Relaxed crystal structures

YThN2 (R-3m), relaxed in r2SCAN:
{"group": "R-3m", "cell": {"a": 3.57, "c": 17.431}, "sites": [["Y", "3a", 0, 0, 0], ["Th", "3b", 0, 0, 0.5], ["N", "6c", 0, 0, 0.2516]]}

LaZrN2 (R-3m), relaxed in r2SCAN:
{"group": "R-3m", "cell": {"a": 3.386, "c": 17.674}, "sites": [["La", "3a", 0, 0, 0], ["Zr", "3b", 0, 0, 0.5], ["N", "6c", 0, 0, 0.235]]}

Y5TaN6 (C2/m), relaxed in r2SCAN:
{"group": "C2/m", "cell": {"a": 5.857, "b": 10.136, "c": 5.85, "beta": 109.49}, "sites": [["Ta", "2b", 0, 0.5, 0], ["Y", "4g", 0, 0.1667, 0], ["Y", "2c", 0, 0, 0.5], ["Y", "4h", 0, 0.3337, 0.5], ["N", "4i", 0.2692, 0, 0.2361], ["N", "8j", 0.2327, 0.3455, 0.2338]]}

Y3NbN4 (Cmmm), relaxed in r2SCAN:
{"group": "Cmmm", "cell": {"a": 9.461, "b": 6.735, "c": 3.343}, "sites": [["Nb", "2a", 0, 0, 0], ["Y", "2b", 0.5, 0, 0], ["Y", "4f", 0.25, 0.25, 0.5], ["N", "4g", 0.2367, 0, 0], ["N", "4j", 0, 0.2328, 0.5]]}

Lu5TaN6 (C2/m), relaxed in r2SCAN:
{"group": "C2/m", "cell": {"a": 5.697, "b": 9.855, "c": 5.696, "beta": 109.47}, "sites": [["Ta", "2b", 0, 0.5, 0], ["Lu", "4g", 0, 0.1665, 0], ["Lu", "2c", 0, 0, 0.5], ["Lu", "4h", 0, 0.333, 0.5], ["N", "4i", 0.2627, 0, 0.2413], ["N", "8j", 0.2385, 0.3414, 0.2391]]}

Y5TaN6 (C2/m), relaxed in PBEsol:
{"group": "C2/m", "cell": {"a": 5.813, "b": 10.056, "c": 5.807, "beta": 109.47}, "sites": [["Ta", "2b", 0, 0.5, 0], ["Y", "4g", 0, 0.1665, 0], ["Y", "2c", 0, 0, 0.5], ["Y", "4h", 0, 0.3334, 0.5], ["N", "4i", 0.2689, 0, 0.2366], ["N", "8j", 0.233, 0.3451, 0.234]]}

Y5TaN6 (P63/mmc), relaxed in r2SCAN:
{"group": "P6_3/mmc", "cell": {"a": 3.358, "c": 33.663}, "sites": [["Y", "2a", 0, 0, 0], ["Y", "4f", "2/3", "1/3", 0.085], ["Y", "4f", "1/3", "2/3", 0.17], ["Ta", "2b", 0, 0, 0.25], ["N", "4f", "1/3", "2/3", 0.0427], ["N", "4e", 0, 0, 0.1279], ["N", "4f", "2/3", "1/3", 0.2123]]}

Y5TaN6 (C2/c), relaxed in r2SCAN:
{"group": "C2/c", "cell": {"a": 5.855, "b": 10.14, "c": 11.202, "beta": 100.03}, "sites": [["Ta", "4e", 0, 0.0846, 0.25], ["Y", "4e", 0, 0.4171, 0.25], ["Y", "4e", 0, 0.7505, 0.25], ["Y", "4d", 0.25, 0.25, 0.5], ["Y", "8f", 0.2493, 0.083, -0.0001], ["N", "8f", 0.1154, 0.2377, 0.1334], ["N", "8f", 0.1517, 0.5836, 0.1331], ["N", "8f", 0.1157, 0.9285, 0.1318]]}
